Relaxed structures: F-43m CdS(110) on Ia-3 Dy2O3(110)

6 cells of CdS(110) on 2 of Dy2O3(110), with [1-1-1] along [001]; the film is strained by +4.1% and +4.1% in the plane and −4.0% along its normal. The learned potential PET-MAD placed the film on the substrate, for up to three pairs of terminations. DFT then relaxed up to 6 Å on each side of the interface, with the rest of the substrate held and the rest of the film rigid, and the same atoms of each slab alone.

The interface (66 Cd, 80 Dy, 120 O and 66 S atoms), relaxed in r2SCAN+rVV10:
332
Lattice="6.1025 8.6302 0 -12.205 8.6302 0 0 0 53.76" pbc="T T F"
Dy 1.732 5.115 7.414
O -3.74 7.994 7.381
O 5.414 7.994 7.381
O -7.06 9.449 7.37
O 2.094 9.449 7.37
Dy -1.32 13.746 7.414
O -5.233 5.131 7.453
O -8.284 13.761 7.453
O -0.434 5.513 7.579
Dy -1.75 7.255 7.632
Dy -7.833 11.553 7.616
Dy 1.32 11.553 7.616
O -3.485 14.143 7.579
Dy -4.801 15.885 7.632
O 2.042 3.065 7.703
O -1.009 11.695 7.703
O -2.672 3.267 7.767
Dy -4.907 9.812 7.792
Dy 4.247 9.812 7.792
O -5.723 11.897 7.767
Dy -4.766 6.594 8.996
Dy 4.388 6.594 8.996
O -9.911 8.537 9.001
O -0.758 8.537 9.001
O -7.12 6.392 9.127
O 2.034 6.392 9.127
O -0.49 2.267 9.285
Dy -1.495 4.277 9.251
Dy -7.655 8.612 9.317
Dy 1.499 8.612 9.317
O -3.541 10.897 9.285
Dy -4.546 12.907 9.251
O -2.559 6.322 9.404
O -5.611 14.952 9.404
Dy -10.522 10.642 9.603
Dy -1.368 10.642 9.603
O -8.19 10.804 9.642
O 0.964 10.804 9.642
O -5.421 8.723 9.652
O 3.733 8.723 9.652
O -5.09 5.603 11.043
Dy -1.329 7.393 11.018
O -8.141 14.234 11.043
Dy -4.38 16.023 11.018
O -2.567 3.245 11.066
O -0.474 5.253 11.149
O -5.618 11.875 11.066
O -3.526 13.883 11.149
Dy -1.348 1.363 11.229
Dy -7.429 5.671 11.245
Dy 1.725 5.671 11.245
Dy -4.399 9.993 11.229
O 2.048 3.466 11.314
O -1.004 12.096 11.314
O -8.321 7.826 11.388
O 0.833 7.826 11.388
O -11.358 9.418 11.404
O -2.204 9.418 11.404
Dy -4.761 3.39 11.467
Dy -7.813 12.021 11.467
O -5.25 8.624 12.78
O 3.904 8.624 12.78
Dy -1.722 4.454 12.858
O -2.324 6.708 12.868
Dy -4.774 13.084 12.858
O -5.375 15.338 12.868
O -8.427 10.47 13.011
O 0.727 10.47 13.011
Dy 1.526 2.158 13.099
Dy -4.577 6.473 13.099
Dy 4.577 6.473 13.099
Dy -1.526 10.788 13.099
O -0.727 2.476 13.188
O -3.779 11.106 13.188
O -6.83 6.237 13.33
O 2.324 6.237 13.33
Dy -7.431 8.491 13.34
Dy 1.722 8.491 13.34
O -3.904 4.321 13.419
O -6.955 12.951 13.419
Dy -1.329 0.94 14.727
Dy -4.38 9.57 14.727
O 2.199 3.51 14.803
O -0.852 5.114 14.813
O -0.852 12.14 14.803
O -3.904 13.744 14.813
O -11.208 9.486 14.891
O -2.054 9.486 14.891
Dy -1.722 7.273 14.968
O -8.679 7.698 15.044
O 0.475 7.698 15.044
Dy -7.825 11.588 14.968
Dy 1.329 11.588 14.968
Dy -4.774 15.904 14.968
O -4.048 7.374 15.122
O 5.106 7.374 15.122
O -6.577 9.716 15.133
O 2.576 9.716 15.133
Dy -7.825 5.533 15.209
Dy 1.329 5.533 15.209
O -3.779 4.233 16.517
O -6.83 12.863 16.517
O -0.997 2.112 16.605
Dy 1.329 2.297 16.595
O -4.048 10.743 16.605
Dy -1.722 10.927 16.595
O -6.577 6.612 16.748
O 2.576 6.612 16.748
Dy -1.526 4.315 16.836
Dy -7.628 8.63 16.836
Dy 1.526 8.63 16.836
Dy -4.577 12.945 16.836
O -8.679 10.648 16.925
O 0.475 10.648 16.925
Dy -4.38 6.334 17.077
O -2.054 6.518 17.067
Dy -7.431 14.964 17.077
O -5.106 15.148 17.067
O 0.727 4.397 17.156
O -2.324 13.028 17.156
Dy -4.38 3.097 18.464
O -8.679 7.545 18.54
O 0.475 7.545 18.54
Dy -7.432 11.727 18.464
O -6.577 9.563 18.628
O 2.576 9.563 18.628
O -11.208 9.887 18.55
O -2.054 9.887 18.55
Dy -1.329 1.357 18.705
Dy -7.431 5.672 18.705
Dy 1.722 5.672 18.705
Dy -4.38 9.987 18.705
O -4.048 7.774 18.781
O 5.106 7.774 18.781
O -2.199 3.516 18.859
O -5.25 5.12 18.87
Dy -10.876 7.691 18.945
Dy -1.722 7.691 18.945
O -5.25 12.146 18.859
O -8.301 13.75 18.87
O 0.851 4.313 20.247
Dy -7.853 8.764 20.309
O -8.428 11.028 20.34
O -2.178 12.945 20.289
Dy 1.334 8.783 20.355
O 0.72 11.041 20.365
O -2.329 6.174 20.508
O -5.368 14.777 20.485
Dy -7.631 15.095 20.538
Dy -4.568 6.461 20.579
O 2.333 6.808 20.621
Dy -10.671 10.776 20.579
Dy -1.514 10.774 20.603
O -6.834 6.787 20.69
O -0.711 1.954 20.789
Dy -1.309 4.206 20.775
O -10.027 8.616 20.833
O -3.779 10.543 20.791
Dy -4.359 12.812 20.779
O -0.853 8.63 20.899
Dy 1.749 5.308 22.203
O 5.207 7.836 22.232
O -6.968 9.434 22.233
Dy -7.405 5.247 22.259
O -3.924 7.788 22.35
O 2.233 9.491 22.301
O -8.163 13.805 22.299
O -5.12 5.203 22.408
Dy -7.798 11.626 22.433
O -2.542 3.411 22.541
Dy 1.305 11.595 22.527
O -5.583 12.014 22.497
Dy -4.831 15.909 22.477
O 2.078 3.075 22.625
O -0.476 5.409 22.61
Dy -1.683 7.316 22.555
O -3.503 14.058 22.626
Dy -1.687 1.259 22.693
Dy -4.79 9.839 22.653
O -1.043 11.674 22.664
O -9.916 8.792 23.643
O 2.107 6.639 23.84
Dy 4.336 6.719 23.943
O -0.7 8.659 23.967
Dy -4.752 6.668 24.06
Dy -7.726 8.607 24.126
Dy -1.51 4.307 24.168
O -7.077 6.406 24.213
O -3.552 10.861 24.15
Dy -4.522 13.012 24.174
O -5.798 14.714 24.232
Dy 1.562 8.691 24.325
O -0.399 2.381 24.352
O -2.62 6.22 24.381
O 3.901 8.807 24.494
Dy -10.401 10.668 24.477
O -8.041 10.807 24.493
O 0.89 10.851 24.512
O -5.522 8.697 24.57
Dy -1.261 10.605 24.62
Cd -4.467 9.977 25.971
Cd -1.736 1.501 26.239
S 2.636 4.116 26.436
Cd -7.756 6.231 26.401
S -2.912 3.864 26.52
S -2.957 12.745 26.458
Cd -2.138 6.306 26.644
S -8.98 8.506 26.7
Cd -7.91 10.87 26.737
S 2.613 8.283 26.928
S -2.642 8.683 26.994
Cd 3.733 6.173 27.345
S -5.932 10.585 28.248
S -0.134 1.714 28.299
S -6.013 6.144 28.303
S -0.192 10.601 28.279
Cd -4.65 3.823 28.384
S -0.23 6.149 28.431
Cd -10.822 8.292 28.44
Cd -4.542 12.807 28.421
S -6.208 14.784 28.435
Cd 1.082 3.961 28.477
Cd -4.574 8.202 28.598
Cd 0.959 8.438 28.765
Cd -7.669 6.175 30.322
Cd -1.63 10.557 30.323
S -9.259 12.594 30.336
Cd -1.697 1.779 30.376
S -3.115 3.942 30.446
S -9.178 8.299 30.432
Cd -7.785 10.464 30.41
Cd -1.748 6.104 30.47
S 2.966 8.272 30.48
S -3.078 12.71 30.471
Cd -7.826 14.764 30.516
S -3.037 8.348 30.583
S -0.074 1.831 32.408
Cd -4.743 3.989 32.409
Cd 1.359 3.989 32.409
S -6.176 6.146 32.408
S -0.074 6.146 32.408
Cd -10.846 8.304 32.409
Cd -4.743 8.304 32.409
Cd 1.359 8.304 32.409
S -6.176 10.461 32.408
S -0.074 10.461 32.408
Cd -4.743 12.619 32.409
S -6.176 14.777 32.408
Cd -1.692 1.832 34.398
S -3.125 3.989 34.397
Cd -7.794 6.147 34.398
Cd -1.692 6.147 34.398
S -9.228 8.304 34.397
S -3.125 8.304 34.397
S 2.977 8.304 34.397
Cd -7.794 10.462 34.398
Cd -1.692 10.462 34.398
S -9.228 12.619 34.397
S -3.125 12.619 34.397
Cd -7.794 14.777 34.398
S -0.074 1.831 36.386
Cd -4.743 3.989 36.387
Cd 1.359 3.989 36.387
S -6.176 6.146 36.386
S -0.074 6.146 36.386
Cd -10.846 8.304 36.387
Cd -4.743 8.304 36.387
Cd 1.359 8.304 36.387
S -6.176 10.461 36.386
S -0.074 10.461 36.386
Cd -4.743 12.619 36.387
S -6.176 14.777 36.386
Cd -1.692 1.832 38.377
S -3.125 3.989 38.375
Cd -7.794 6.147 38.377
Cd -1.692 6.147 38.377
S -9.228 8.304 38.375
S -3.125 8.304 38.375
S 2.977 8.304 38.375
Cd -7.794 10.462 38.377
Cd -1.692 10.462 38.377
S -9.228 12.619 38.375
S -3.125 12.619 38.375
Cd -7.794 14.777 38.377
S -0.074 1.831 40.365
Cd -4.743 3.989 40.366
Cd 1.359 3.989 40.366
S -6.176 6.146 40.365
S -0.074 6.146 40.365
Cd -10.846 8.304 40.366
Cd -4.743 8.304 40.366
Cd 1.359 8.304 40.366
S -6.176 10.461 40.365
S -0.074 10.461 40.365
Cd -4.743 12.619 40.366
S -6.176 14.777 40.365
Cd -1.728 1.818 42.295
Cd -7.83 6.133 42.295
Cd -1.728 6.133 42.295
Cd -7.83 10.448 42.295
Cd -1.728 10.448 42.295
Cd -7.83 14.763 42.295
S -3.158 3.975 42.373
S -9.26 8.29 42.373
S -3.158 8.29 42.373
S 2.945 8.29 42.373
S -9.26 12.605 42.373
S -3.158 12.605 42.373
S -0.11 1.805 44.317
S -6.213 6.12 44.317
S -0.11 6.12 44.317
S -6.213 10.435 44.317
S -0.11 10.435 44.317
S -6.213 14.75 44.317
Cd -4.793 3.963 44.431
Cd 1.309 3.963 44.431
Cd -10.896 8.278 44.431
Cd -4.794 8.278 44.431
Cd 1.309 8.278 44.431
Cd -4.794 12.593 44.431
Cd -2.142 1.799 45.808
Cd -8.244 6.114 45.808
Cd -2.142 6.114 45.808
Cd 3.96 6.114 45.808
Cd -8.244 10.429 45.808
Cd -2.142 10.429 45.808
S -3.224 3.958 46.399
S -9.327 8.273 46.399
S -3.224 8.273 46.399
S 2.878 8.273 46.399
S -9.327 12.588 46.399
S -3.224 12.588 46.399

The strained slab of F-43m CdS(110) alone (66 Cd and 66 S atoms), relaxed in r2SCAN+rVV10:
132
Lattice="6.1025 8.6302 0 -12.205 8.6302 0 0 0 33.6" pbc="T T F"
S -3.222 4.001 6.79
S -9.324 8.317 6.789
S -3.223 8.316 6.788
S 2.88 8.315 6.79
S -9.326 12.63 6.79
S -3.222 12.632 6.788
Cd -2.14 1.844 7.374
Cd -8.241 6.16 7.373
Cd -2.139 6.16 7.373
Cd 3.963 6.159 7.374
Cd -8.242 10.476 7.374
Cd -2.141 10.475 7.373
Cd -4.792 3.996 8.76
Cd 1.311 3.995 8.761
Cd -10.893 8.311 8.76
Cd -4.791 8.312 8.761
Cd 1.312 8.312 8.76
Cd -4.791 12.626 8.759
S -0.108 1.837 8.87
S -6.211 6.154 8.871
S -0.107 6.153 8.871
S -6.211 10.468 8.871
S -0.109 10.468 8.869
S -6.21 14.783 8.87
S -3.159 3.987 10.814
S -9.261 8.302 10.815
S -3.159 8.302 10.814
S 2.944 8.302 10.814
S -9.261 12.617 10.814
S -3.159 12.618 10.813
Cd -1.728 1.829 10.889
Cd -7.83 6.144 10.889
Cd -1.728 6.144 10.889
Cd -7.83 10.459 10.89
Cd -1.728 10.46 10.887
Cd -7.829 14.774 10.889
S -0.073 1.821 12.821
Cd -4.742 3.979 12.822
Cd 1.36 3.979 12.822
S -6.175 6.136 12.821
S -0.073 6.136 12.821
Cd -10.844 8.294 12.822
Cd -4.742 8.294 12.822
Cd 1.36 8.294 12.822
S -6.175 10.451 12.821
S -0.073 10.451 12.821
Cd -4.742 12.609 12.822
S -6.175 14.766 12.821
Cd -1.691 1.821 14.811
S -3.124 3.978 14.81
Cd -7.793 6.136 14.811
Cd -1.691 6.136 14.811
S -9.227 8.293 14.81
S -3.124 8.293 14.81
S 2.978 8.293 14.81
Cd -7.793 10.451 14.811
Cd -1.691 10.451 14.811
S -9.227 12.608 14.81
S -3.124 12.608 14.81
Cd -7.793 14.766 14.811
S -0.073 1.821 16.799
Cd -4.742 3.979 16.801
Cd 1.36 3.979 16.801
S -6.175 6.136 16.799
S -0.073 6.136 16.799
Cd -10.844 8.294 16.801
Cd -4.742 8.294 16.801
Cd 1.36 8.294 16.801
S -6.175 10.451 16.799
S -0.073 10.451 16.799
Cd -4.742 12.609 16.801
S -6.175 14.766 16.799
Cd -1.691 1.821 18.79
S -3.124 3.978 18.789
Cd -7.793 6.136 18.79
Cd -1.691 6.136 18.79
S -9.227 8.293 18.789
S -3.124 8.293 18.789
S 2.978 8.293 18.789
Cd -7.793 10.451 18.79
Cd -1.691 10.451 18.79
S -9.227 12.608 18.789
S -3.124 12.608 18.789
Cd -7.793 14.766 18.79
S -0.073 1.821 20.778
Cd -4.742 3.979 20.779
Cd 1.36 3.979 20.779
S -6.175 6.136 20.778
S -0.073 6.136 20.778
Cd -10.844 8.294 20.779
Cd -4.742 8.294 20.779
Cd 1.36 8.294 20.779
S -6.175 10.451 20.778
S -0.073 10.451 20.778
Cd -4.742 12.609 20.779
S -6.175 14.766 20.778
Cd -1.727 1.807 22.709
Cd -7.829 6.122 22.709
Cd -1.727 6.122 22.709
Cd -7.829 10.438 22.709
Cd -1.727 10.438 22.709
Cd -7.829 14.753 22.709
S -3.157 3.965 22.787
S -9.259 8.28 22.787
S -3.157 8.28 22.787
S 2.946 8.28 22.787
S -9.259 12.595 22.787
S -3.157 12.595 22.787
S -0.109 1.794 24.73
S -6.212 6.11 24.73
S -0.109 6.11 24.73
S -6.212 10.425 24.73
S -0.109 10.425 24.73
S -6.212 14.74 24.73
Cd -4.793 3.952 24.844
Cd 1.31 3.952 24.844
Cd -10.895 8.267 24.844
Cd -4.793 8.267 24.844
Cd 1.31 8.267 24.844
Cd -4.793 12.582 24.844
Cd -2.141 1.789 26.221
Cd -8.243 6.104 26.221
Cd -2.141 6.104 26.221
Cd 3.962 6.104 26.221
Cd -8.243 10.419 26.221
Cd -2.141 10.419 26.221
S -3.223 3.947 26.812
S -9.326 8.262 26.812
S -3.223 8.262 26.812
S 2.879 8.262 26.812
S -9.326 12.578 26.812
S -3.223 12.578 26.812

The interface (66 Cd, 80 Dy, 120 O and 66 S atoms), relaxed in r2SCAN+rVV10:
332
Lattice="6.1025 8.6302 0 -12.205 8.6302 0 0 0 53.76" pbc="T T F"
O 0.855 4.252 7.238
O -2.197 12.883 7.238
O -8.381 10.965 7.3
O 0.773 10.965 7.3
Dy -7.895 8.844 7.425
Dy 1.259 8.844 7.425
O -2.51 5.915 7.456
O -6.71 6.97 7.496
O 2.444 6.97 7.496
O -5.561 14.545 7.456
Dy 1.538 2.22 7.605
Dy -4.55 6.518 7.634
Dy 4.603 6.518 7.634
Dy -1.514 10.85 7.605
O -0.663 1.954 7.808
Dy -1.242 4.162 7.782
O -9.94 8.647 7.847
O -0.786 8.647 7.847
O -3.714 10.584 7.808
Dy -4.293 12.792 7.782
Dy -7.433 5.336 8.95
Dy 1.72 5.336 8.95
O -5.121 5.219 9.227
O -3.91 7.819 9.187
O 5.244 7.819 9.187
O -6.963 9.442 9.248
O 2.191 9.442 9.248
O -8.172 13.849 9.227
Dy -1.712 7.254 9.263
Dy -7.804 11.621 9.339
Dy 1.349 11.621 9.339
Dy -4.764 15.884 9.263
O 2.08 3.1 9.524
O -2.562 3.377 9.484
O -0.466 5.39 9.485
O -0.971 11.73 9.524
O -5.613 12.008 9.484
O -3.517 14.021 9.485
Dy -1.689 1.255 9.589
Dy -4.74 9.885 9.589
O -9.888 8.53 10.9
O -0.734 8.53 10.9
O -7.102 6.427 10.975
O 2.052 6.427 10.975
Dy -4.781 6.618 11.019
Dy 4.372 6.618 11.019
O -0.462 2.306 11.164
Dy -1.512 4.323 11.239
O -3.514 10.936 11.164
Dy -4.564 12.954 11.239
O -2.577 6.33 11.303
Dy -7.633 8.63 11.251
Dy 1.521 8.63 11.251
O -5.628 14.96 11.303
Dy -10.474 10.652 11.467
Dy -1.32 10.652 11.467
O -8.157 10.84 11.467
O 0.997 10.84 11.467
O -5.364 8.703 11.562
O 3.79 8.703 11.562
O -2.576 3.229 12.94
Dy -10.483 7.412 12.864
Dy -1.329 7.412 12.864
O -5.628 11.86 12.94
O -0.475 5.247 13.028
O -5.106 5.572 12.95
O -3.526 13.878 13.028
O -8.157 14.202 12.95
Dy -1.329 1.357 13.105
Dy -7.431 5.672 13.105
Dy 1.722 5.672 13.105
Dy -4.38 9.987 13.105
O 2.054 3.459 13.181
O -0.997 12.089 13.181
Dy -4.774 3.375 13.345
O -8.301 7.831 13.259
O 0.852 7.831 13.259
O -11.353 9.435 13.27
O -2.199 9.435 13.27
Dy -7.825 12.006 13.345
Dy -1.722 4.454 14.732
O -2.324 6.708 14.742
O -5.25 8.624 14.653
O 3.904 8.624 14.653
Dy -4.774 13.084 14.732
O -5.375 15.338 14.742
O -8.427 10.47 14.885
O 0.727 10.47 14.885
Dy 1.526 2.158 14.973
Dy -4.577 6.473 14.973
Dy 4.577 6.473 14.973
Dy -1.526 10.788 14.973
O -0.727 2.476 15.062
O -3.779 11.106 15.062
O -6.83 6.237 15.204
O 2.324 6.237 15.204
Dy -7.431 8.491 15.214
Dy 1.722 8.491 15.214
O -3.904 4.321 15.293
O -6.955 12.951 15.293
Dy -1.329 0.94 16.601
Dy -4.38 9.57 16.601
O 2.199 3.51 16.677
O -0.852 5.114 16.687
O -0.852 12.14 16.677
O -3.904 13.744 16.687
Dy -1.722 7.273 16.842
O -11.208 9.486 16.765
O -2.054 9.486 16.765
Dy -7.825 11.588 16.842
Dy 1.329 11.588 16.842
Dy -4.774 15.904 16.842
O -8.679 7.698 16.918
O 0.475 7.698 16.918
O -4.048 7.374 16.996
O 5.106 7.374 16.996
O -6.577 9.716 17.007
O 2.576 9.716 17.007
Dy -7.825 5.533 17.082
Dy 1.329 5.533 17.082
O -3.779 4.233 18.39
O -6.83 12.863 18.39
O -0.997 2.112 18.479
Dy 1.329 2.297 18.469
O -4.048 10.743 18.479
Dy -1.722 10.927 18.469
O -6.577 6.612 18.622
O 2.576 6.612 18.622
Dy -1.526 4.315 18.71
Dy -7.628 8.63 18.71
Dy 1.526 8.63 18.71
Dy -4.577 12.945 18.71
O -8.679 10.648 18.799
O 0.475 10.648 18.799
O -2.054 6.518 18.942
O -5.106 15.148 18.942
O 0.727 4.397 19.03
Dy -4.38 6.334 18.951
O -2.324 13.028 19.03
Dy -7.431 14.964 18.951
Dy -4.354 3.091 20.338
Dy -7.428 11.755 20.335
O -8.682 7.519 20.387
O 0.462 7.534 20.414
O -11.193 9.838 20.41
O -2.085 9.897 20.438
O -6.562 9.565 20.46
O 2.588 9.554 20.501
Dy -1.327 1.363 20.556
Dy -7.437 5.651 20.558
Dy 1.751 5.665 20.578
O 5.136 7.781 20.624
Dy -4.394 10.014 20.603
O -2.164 3.563 20.728
O -5.25 5.1 20.736
O -4.058 7.778 20.67
O -8.296 13.78 20.692
Dy -1.737 7.721 20.783
O -5.232 12.169 20.814
Dy -4.773 16.291 20.802
O -8.46 10.94 22.128
O 0.672 10.993 22.146
O 1 4.262 22.192
Dy -7.776 8.72 22.159
Dy 1.328 8.749 22.212
O -2.272 12.957 22.157
O -2.327 6.237 22.377
Dy -10.676 10.725 22.424
O -5.351 14.787 22.439
Dy -4.601 6.435 22.459
Dy 4.551 6.546 22.484
O -6.818 6.739 22.478
O 2.317 6.777 22.549
Dy -1.543 10.812 22.497
O -0.704 1.992 22.612
Dy -1.279 4.268 22.703
O -9.956 8.59 22.81
O -0.882 8.655 22.825
O -3.828 10.541 22.79
Dy -4.421 12.799 22.88
O -8.133 13.496 23.704
O -6.739 9.518 23.895
O -2.674 3.385 24.027
Dy 1.834 5.168 24.026
O 5.34 8.014 24.027
O 2.3 9.475 24.014
Dy -1.311 13.837 23.998
Dy -1.734 7.292 24.199
O -3.974 7.724 24.204
Dy -7.858 11.455 24.154
Dy 1.299 11.558 24.205
Dy -4.83 15.926 24.212
Dy -1.789 1.341 24.34
O -5.149 5.146 24.253
O -0.298 5.717 24.334
O -0.962 11.732 24.37
O -10.101 11.412 24.497
O -3.433 14.144 24.519
Dy -4.783 9.782 24.551
O -5.625 11.928 24.691
Cd -4.746 6.495 25.967
S -7.149 7.333 26.374
Cd -6.339 12.921 26.544
S -0.834 2.917 26.631
S -2.707 8.924 26.574
Cd 1.7 2.651 26.658
S 3.264 4.682 26.685
Cd -2.932 14.261 26.764
S 1.29 10.575 26.85
S -5.261 15.123 26.863
Cd -0.359 8.821 27.255
Cd 3.572 10.057 27.616
Cd -1.458 4.738 28.349
S -3.933 5.507 28.294
Cd -7.422 8.869 28.384
S -5.93 11.047 28.372
Cd -3.427 10.429 28.509
S -2.023 12.607 28.497
Cd 2.669 6.059 28.65
S 0.169 6.756 28.581
S -9.916 9.691 28.569
Cd 0.501 12.224 28.605
Cd -5.504 16.451 28.933
S 4.157 8.138 28.971
Cd -6.477 12.518 30.443
Cd 1.626 2.571 30.538
S -0.911 3.266 30.488
Cd -4.434 6.86 30.46
S -6.949 7.511 30.53
S 1.069 10.467 30.518
S 3.228 4.569 30.646
Cd -0.415 8.311 30.598
S -2.906 8.953 30.555
Cd -2.429 14.094 30.561
S -4.945 14.631 30.643
Cd 3.567 9.909 30.783
Cd -1.421 4.724 32.546
S -3.932 5.356 32.545
Cd 2.648 6.162 32.546
S 0.136 6.795 32.545
S 4.205 8.233 32.545
Cd -7.523 9.039 32.546
S -10.035 9.671 32.545
Cd -3.455 10.477 32.546
S -5.966 11.11 32.545
Cd 0.614 11.916 32.546
S -1.898 12.548 32.545
Cd -5.489 16.231 32.546
Cd 1.631 2.566 34.536
S -0.881 3.199 34.534
S 3.187 4.637 34.534
Cd -4.472 6.881 34.536
S -6.983 7.514 34.534
Cd -0.404 8.32 34.536
S -2.915 8.952 34.534
Cd 3.665 9.758 34.536
S 1.153 10.39 34.534
Cd -6.506 12.635 34.536
Cd -2.438 14.073 34.536
S -4.949 14.706 34.534
Cd -1.421 4.724 36.525
S -3.932 5.356 36.524
Cd 2.648 6.162 36.525
S 0.136 6.795 36.524
S 4.205 8.233 36.524
Cd -7.523 9.039 36.525
S -10.035 9.671 36.524
Cd -3.455 10.477 36.525
S -5.966 11.11 36.524
Cd 0.614 11.916 36.525
S -1.898 12.548 36.524
Cd -5.489 16.231 36.525
Cd 1.631 2.566 38.514
S -0.881 3.199 38.513
S 3.187 4.637 38.513
Cd -4.472 6.881 38.514
S -6.983 7.514 38.513
Cd -0.404 8.32 38.514
S -2.915 8.952 38.513
Cd 3.665 9.758 38.514
S 1.153 10.39 38.513
Cd -6.506 12.635 38.514
Cd -2.438 14.073 38.514
S -4.949 14.706 38.513
Cd -1.421 4.724 40.504
S -3.932 5.356 40.502
Cd 2.648 6.162 40.504
S 0.136 6.795 40.502
S 4.205 8.233 40.502
Cd -7.523 9.039 40.504
S -10.035 9.671 40.502
Cd -3.455 10.477 40.504
S -5.966 11.11 40.502
Cd 0.614 11.916 40.504
S -1.898 12.548 40.502
Cd -5.489 16.231 40.504
Cd 1.632 2.605 42.433
Cd -4.471 6.92 42.433
Cd -0.403 8.358 42.433
Cd 3.666 9.797 42.433
Cd -6.505 12.674 42.433
Cd -2.437 14.112 42.433
S -0.879 3.234 42.511
S 3.189 4.672 42.511
S -6.981 7.549 42.511
S -2.913 8.988 42.511
S 1.155 10.426 42.511
S -4.947 14.741 42.511
S -3.919 5.399 44.455
S 0.149 6.838 44.455
S 4.217 8.276 44.455
S -10.022 9.714 44.455
S -5.954 11.153 44.455
S -1.885 12.591 44.455
Cd -1.412 4.78 44.568
Cd 2.656 6.219 44.568
Cd -7.515 9.095 44.568
Cd -3.447 10.534 44.568
Cd 0.622 11.972 44.568
Cd -5.481 16.287 44.568
Cd 1.511 3.002 45.946
Cd -4.591 7.317 45.946
Cd -0.523 8.755 45.946
Cd 3.545 10.193 45.946
Cd -6.625 13.07 45.946
Cd -2.557 14.508 45.946
S -0.885 3.303 46.537
S 3.183 4.741 46.537
S -6.988 7.618 46.537
S -2.919 9.056 46.537
S 1.149 10.494 46.537
S -4.953 14.809 46.537
